Relaxed structures: Al0.625Ga0.375N/Al0.6875Ga0.3125N on Al0.6875Ga0.3125N(10−10)

Each layer is strained to the substrate's lattice, and an alloy is one quasirandom cell.

Bulk Al0.625Ga0.375N, strained in its (10-10) plane (10 Al, 6 Ga and 16 N atoms), relaxed in r2SCAN+rVV10:
32
Lattice="10.072 0 0 0 6.254 0 0 -3.127 5.4292" pbc="T T T"
N 0.692 1.563 0.91
Al 3.751 1.563 0.908
N 5.654 1.564 0.939
Ga 8.816 1.563 0.914
N 0.692 4.69 0.91
Al 3.751 4.69 0.908
N 5.654 4.691 0.939
Ga 8.816 4.69 0.914
Al 1.257 0 1.811
N 3.145 0 1.771
Al 6.268 0.001 1.803
N 8.159 0 1.849
Al 1.257 3.127 1.811
N 3.145 3.127 1.771
Al 6.268 3.128 1.803
N 8.159 3.127 1.849
N 0.648 0 3.61
Ga 3.747 -0.001 3.62
N 5.685 0.001 3.582
Al 8.821 0 3.611
N 0.648 3.127 3.61
Ga 3.747 3.126 3.62
N 5.685 3.128 3.582
Al 8.821 3.127 3.611
Al 1.23 -1.564 4.522
Ga 6.298 -1.562 4.529
N 8.251 -1.563 4.488
Al 1.23 1.563 4.522
Ga 6.298 1.565 4.529
N 8.251 1.564 4.488
N 3.117 -1.564 4.567
N 3.117 1.563 4.567

A superlattice of the two layers (42 Al, 22 Ga and 64 N atoms), relaxed in r2SCAN:
128
Lattice="10.072 0 0 0 6.254 0 0 0 21.6876" pbc="T T T"
N 0.694 1.563 0.902
Al 3.761 1.562 0.882
N 5.664 1.563 0.891
Ga 8.805 1.558 0.912
Al 3.775 4.691 0.896
N 5.675 4.691 0.898
Ga 8.791 4.695 0.918
N 0.67 4.691 0.955
N 3.149 3.127 1.749
Al 1.258 0.005 1.816
N 3.148 0 1.751
Al 6.269 0.003 1.785
Al 1.258 3.122 1.813
Al 6.27 3.124 1.782
N 8.157 0.004 1.863
N 8.159 3.123 1.851
N 0.653 0.003 3.613
Ga 3.75 0 3.607
N 5.686 0 3.567
Al 8.825 0.001 3.613
N 0.653 3.124 3.611
Ga 3.75 3.127 3.605
N 5.688 3.127 3.565
Al 8.824 3.126 3.608
Al 1.236 1.564 4.522
Ga 6.301 1.563 4.518
N 8.254 1.564 4.486
Al 1.235 4.69 4.519
Ga 6.301 4.69 4.517
N 8.255 4.69 4.485
N 3.122 1.564 4.555
N 3.122 4.69 4.556
N 0.696 1.564 6.335
Al 3.756 1.563 6.325
Ga 8.819 1.564 6.339
N 0.697 4.691 6.335
Al 3.755 4.691 6.328
Ga 8.819 4.69 6.339
N 5.658 1.563 6.361
N 5.657 4.691 6.361
Al 1.262 0.001 7.234
N 3.15 0.003 7.192
Al 6.271 0.001 7.23
Al 1.263 3.126 7.234
N 3.15 3.124 7.191
Al 6.27 3.127 7.229
N 8.161 0 7.272
N 8.161 3.127 7.27
N 0.65 0.004 9.032
Ga 3.752 0.006 9.042
N 5.69 0.001 9.013
Al 8.824 0.003 9.032
N 0.65 3.123 9.03
Ga 3.752 3.121 9.041
N 5.689 3.126 9.011
Al 8.825 3.124 9.027
Al 1.234 1.564 9.948
N 8.253 1.566 9.907
Al 1.22 4.69 9.937
N 8.264 4.688 9.901
N 3.123 1.564 10.009
Ga 6.3 1.565 9.969
N 3.101 4.69 9.954
Ga 6.312 4.69 9.956
N 0.697 1.564 11.766
Al 3.751 1.566 11.786
N 5.65 1.568 11.81
Ga 8.819 1.569 11.76
N 0.702 4.691 11.757
Ga 3.755 4.687 11.774
N 5.707 4.687 11.805
Ga 8.817 4.685 11.759
N 8.136 0.002 12.647
N 3.156 0.033 12.703
Al 6.254 0.005 12.685
Al 1.256 3.13 12.668
N 3.144 3.093 12.708
Al 6.267 3.122 12.692
N 8.158 3.126 12.701
Al 1.269 6.253 12.658
N 0.613 3.17 14.448
N 0.671 6.214 14.445
Al 3.772 3.134 14.48
N 5.664 3.129 14.484
Al 8.788 3.132 14.47
Al 3.771 6.246 14.48
Ga 8.791 6.247 14.464
N 5.67 6.252 14.486
N 3.204 1.565 15.342
N 8.163 1.596 15.349
Ga 1.256 1.57 15.363
Al 6.265 1.566 15.374
Al 1.262 4.686 15.371
N 3.166 4.688 15.38
Al 6.253 4.688 15.383
N 8.144 4.656 15.356
N 0.679 1.565 17.219
Ga 3.775 1.56 17.194
N 5.727 1.56 17.186
Ga 8.79 1.563 17.183
N 0.694 4.69 17.176
Al 3.758 4.692 17.183
N 5.658 4.693 17.184
Ga 8.804 4.691 17.176
Al 1.264 3.132 18.085
Al 6.254 3.135 18.085
N 8.136 3.133 18.086
N 3.155 3.164 18.107
Al 1.252 6.25 18.091
N 3.144 6.215 18.11
Al 6.268 6.246 18.088
N 8.158 6.248 18.124
N 0.616 0.035 19.871
Al 3.772 0.001 19.886
N 5.663 0.002 19.88
Al 8.788 0.002 19.89
N 0.674 3.094 19.872
Al 3.77 3.125 19.889
N 5.668 3.125 19.886
Ga 8.791 3.125 19.896
N 8.146 1.526 20.778
Al 1.264 1.558 20.786
N 3.165 1.56 20.771
Al 6.254 1.56 20.778
Ga 1.27 4.698 20.794
N 3.226 4.693 20.784
Al 6.251 4.694 20.78
N 8.151 4.728 20.778
